Relaxed structures: Fddd RuAl2(001) on Pnma TlAgTe(100)

2 cells of RuAl2(001) on 1 of TlAgTe(100), with [100] along [010]; the film is strained by +3.8% and −1.7% in the plane and −0.4% along its normal. The learned potential PET-MAD placed the film on the substrate, for up to three pairs of terminations. DFT then relaxed up to 6 Å on each side of the interface, with the rest of the substrate held and the rest of the film rigid, and the same atoms of each slab alone.

The interface (12 Ag, 44 Al, 22 Ru, 12 Te and 12 Tl atoms), relaxed in r2SCAN+rVV10:
102
Lattice="4.8758 0 0 0 7.8303 0 0 0 64" pbc="T T F"
Tl 1.226 1.157 7.185
Te 3.662 3.034 8.47
Ag 1.226 4.355 8.868
Te 1.216 6.974 9.747
Ag 3.654 0.621 9.903
Tl 1.224 2.476 11.381
Tl 3.657 5.265 11.424
Ag 1.219 7.191 12.787
Te 3.657 0.816 12.976
Te 1.219 4.731 14.111
Ag 3.657 3.276 14.299
Tl 1.219 1.366 15.616
Tl 3.657 6.464 15.833
Ag 1.219 4.554 17.15
Te 3.657 3.099 17.338
Te 1.219 7.014 18.473
Ag 3.657 0.639 18.662
Tl 1.219 2.549 19.978
Tl 3.657 5.281 20.196
Ag 1.219 7.191 21.512
Te 3.657 0.816 21.701
Te 1.219 4.731 22.835
Ag 3.657 3.276 23.024
Tl 1.219 1.366 24.34
Tl 3.657 6.464 24.558
Ag 1.219 4.554 25.875
Te 3.657 3.099 26.063
Te 1.219 7.014 27.198
Ag 3.657 0.639 27.386
Tl 0.518 3.698 28.852
Ag 0.476 0.245 29.684
Tl 2.95 6.01 29.983
Te 2.946 1.721 30.154
Tl 0.273 7.679 32.398
Te 1.109 4.474 32.517
Ag 3.401 2.708 32.687
Al 2.361 1.451 34.891
Al 4.721 2.715 34.95
Al 4.735 5.431 34.864
Ru 4.744 0.15 35.016
Ru 2.291 4.041 34.962
Al 2.283 6.646 34.954
Al 1.103 0.769 37.127
Ru 3.509 2.116 37.137
Al 1.096 3.464 37.133
Al 3.543 4.679 37.107
Ru 1.079 6.019 37.127
Al 3.524 7.378 37.154
Ru 2.295 0.146 39.314
Al 4.739 1.503 39.309
Al 2.301 2.708 39.319
Ru 4.739 4.064 39.309
Al 2.308 5.412 39.302
Al 4.747 6.619 39.321
Al 3.523 0.753 41.489
Ru 1.081 2.106 41.491
Al 3.52 3.46 41.493
Al 1.085 4.668 41.489
Ru 3.519 6.021 41.491
Al 1.082 7.375 41.493
Ru 4.738 0.148 43.674
Al 2.301 1.502 43.672
Al 4.741 2.71 43.676
Ru 2.3 4.064 43.674
Al 4.739 5.418 43.672
Al 2.303 6.625 43.676
Al 1.085 0.753 45.856
Ru 3.519 2.106 45.858
Al 1.082 3.46 45.86
Al 3.523 4.668 45.856
Ru 1.081 6.021 45.858
Al 3.52 7.375 45.86
Ru 2.3 0.148 48.042
Al 4.739 1.502 48.04
Al 2.303 2.71 48.043
Ru 4.738 4.064 48.042
Al 2.301 5.418 48.04
Al 4.741 6.625 48.043
Al 3.523 0.753 50.224
Ru 1.081 2.106 50.226
Al 3.52 3.46 50.228
Al 1.085 4.668 50.224
Ru 3.519 6.021 50.226
Al 1.082 7.375 50.228
Ru 4.737 0.149 52.376
Al 2.297 1.503 52.402
Al 4.745 2.712 52.405
Ru 2.299 4.064 52.376
Al 4.735 5.418 52.402
Al 2.307 6.627 52.405
Ru 3.522 2.106 54.521
Ru 1.084 6.021 54.521
Al 1.073 0.754 54.598
Al 1.097 3.455 54.602
Al 3.511 4.67 54.598
Al 3.535 7.371 54.602
Ru 2.308 0.151 56.649
Ru 4.746 4.066 56.649
Al 4.703 1.49 56.843
Al 2.348 2.732 56.845
Al 2.265 5.405 56.843
Al 4.786 6.647 56.845

The strained slab of Fddd RuAl2(001) alone (44 Al and 22 Ru atoms), relaxed in r2SCAN+rVV10:
66
Lattice="4.8758 0 0 0 7.8303 0 0 0 35.84" pbc="T T F"
Al 2.358 1.477 6.952
Al 4.704 2.73 6.953
Al 4.795 5.392 6.952
Al 2.265 6.645 6.953
Ru 4.749 0.146 7.073
Ru 2.311 4.061 7.073
Al 1.101 0.751 9.182
Ru 3.53 2.103 9.203
Al 1.084 3.455 9.183
Al 3.539 4.667 9.182
Ru 1.092 6.019 9.203
Al 3.522 7.37 9.183
Ru 2.311 0.146 11.375
Al 4.75 1.501 11.373
Al 2.312 2.707 11.375
Ru 4.749 4.061 11.375
Al 2.312 5.416 11.373
Al 4.75 6.622 11.375
Al 3.533 0.751 13.55
Ru 1.091 2.103 13.552
Al 3.53 3.458 13.554
Al 1.095 4.666 13.55
Ru 3.529 6.019 13.552
Al 1.092 7.373 13.554
Ru 4.748 0.146 15.736
Al 2.311 1.5 15.733
Al 4.751 2.708 15.737
Ru 2.31 4.061 15.736
Al 4.749 5.415 15.733
Al 2.313 6.623 15.737
Al 1.095 0.751 17.918
Ru 3.529 2.103 17.92
Al 1.092 3.458 17.921
Al 3.533 4.666 17.918
Ru 1.091 6.019 17.92
Al 3.53 7.373 17.921
Ru 2.31 0.146 20.103
Al 4.749 1.5 20.101
Al 2.313 2.708 20.104
Ru 4.748 4.061 20.103
Al 2.311 5.415 20.101
Al 4.751 6.623 20.104
Al 3.533 0.751 22.285
Ru 1.091 2.103 22.287
Al 3.53 3.458 22.289
Al 1.095 4.666 22.285
Ru 3.529 6.019 22.287
Al 1.092 7.373 22.289
Ru 4.747 0.147 24.437
Ru 2.309 4.062 24.437
Al 2.307 1.5 24.463
Al 4.755 2.71 24.466
Al 4.745 5.415 24.463
Al 2.317 6.625 24.466
Ru 3.532 2.103 26.582
Ru 1.094 6.019 26.582
Al 1.083 0.752 26.659
Al 1.107 3.453 26.663
Al 3.521 4.667 26.659
Al 3.545 7.369 26.663
Ru 2.318 0.149 28.71
Ru 4.756 4.064 28.71
Al 4.713 1.487 28.905
Al 2.358 2.73 28.907
Al 2.275 5.403 28.905
Al 4.796 6.645 28.907

The interface (12 Ag, 44 Al, 22 Ru, 12 Te and 12 Tl atoms), relaxed in r2SCAN+rVV10:
102
Lattice="4.8758 0 0 0 7.8303 0 0 0 64" pbc="T T F"
Tl 3.656 6.423 7.499
Te 3.659 3.125 8.479
Ag 1.222 4.344 8.98
Te 1.221 7.063 9.774
Ag 3.66 0.798 10.026
Tl 1.227 2.49 11.371
Tl 3.659 5.238 11.506
Ag 1.219 7.191 12.833
Te 3.657 0.816 13.021
Te 1.219 4.731 14.156
Ag 3.657 3.276 14.345
Tl 1.219 1.366 15.661
Tl 3.657 6.464 15.879
Ag 1.219 4.554 17.195
Te 3.657 3.099 17.384
Te 1.219 7.014 18.519
Ag 3.657 0.639 18.707
Tl 1.219 2.549 20.024
Tl 3.657 5.281 20.241
Ag 1.219 7.191 21.558
Te 3.657 0.816 21.746
Te 1.219 4.731 22.881
Ag 3.657 3.276 23.069
Tl 1.219 1.366 24.386
Tl 3.657 6.464 24.603
Ag 1.219 4.554 25.92
Te 3.657 3.099 26.108
Te 1.219 7.014 27.243
Ag 3.657 0.639 27.432
Tl 1.29 2.656 28.662
Tl 4.078 5.025 29.263
Ag 1.799 6.673 29.953
Te 3.529 1.157 30.318
Te 1.659 4.783 32.031
Tl 0.962 0.446 32.172
Ag 4.037 3.175 32.319
Al 3.021 1.918 34.596
Al 0.489 3.176 34.629
Ru 2.909 4.518 34.61
Al 0.539 5.87 34.56
Ru 0.536 0.604 34.74
Al 2.966 7.11 34.67
Al 1.764 1.236 36.828
Ru 4.163 2.59 36.819
Al 1.733 3.939 36.808
Al 4.173 5.151 36.787
Ru 1.728 6.484 36.824
Al 4.183 0.014 36.866
Ru 2.946 0.621 39.008
Al 0.51 1.977 39.001
Al 2.947 3.185 39.003
Ru 0.512 4.535 38.996
Al 2.962 5.884 38.993
Al 0.527 7.087 39.018
Al 1.732 0.018 41.183
Al 4.173 1.226 41.18
Ru 1.731 2.579 41.182
Al 4.17 3.933 41.183
Al 1.735 5.141 41.18
Ru 4.169 6.494 41.182
Ru 0.512 0.621 43.365
Al 2.951 1.976 43.363
Al 0.515 3.183 43.366
Ru 2.95 4.537 43.365
Al 0.513 5.891 43.363
Al 2.953 7.099 43.366
Al 1.735 1.226 45.547
Ru 4.169 2.579 45.549
Al 4.173 5.141 45.547
Ru 1.731 6.494 45.549
Al 4.17 0.018 45.551
Al 1.732 3.933 45.551
Ru 2.95 0.621 47.733
Al 0.513 1.976 47.73
Al 2.953 3.183 47.734
Ru 0.512 4.537 47.733
Al 2.951 5.891 47.73
Al 0.515 7.099 47.734
Al 1.732 0.018 49.918
Al 4.173 1.226 49.915
Ru 1.731 2.579 49.917
Al 4.17 3.933 49.918
Al 1.735 5.141 49.915
Ru 4.169 6.494 49.917
Ru 0.511 0.622 52.067
Al 2.947 1.976 52.093
Al 0.52 3.185 52.096
Ru 2.949 4.537 52.067
Al 0.509 5.891 52.093
Al 2.958 7.1 52.096
Ru 4.172 2.579 54.211
Ru 1.734 6.494 54.211
Al 4.185 0.013 54.292
Al 1.723 1.228 54.289
Al 1.747 3.929 54.292
Al 4.161 5.143 54.289
Ru 2.958 0.624 56.339
Ru 0.52 4.539 56.339
Al 0.477 1.963 56.534
Al 2.998 3.205 56.536
Al 2.915 5.878 56.534
Al 0.56 7.12 56.536
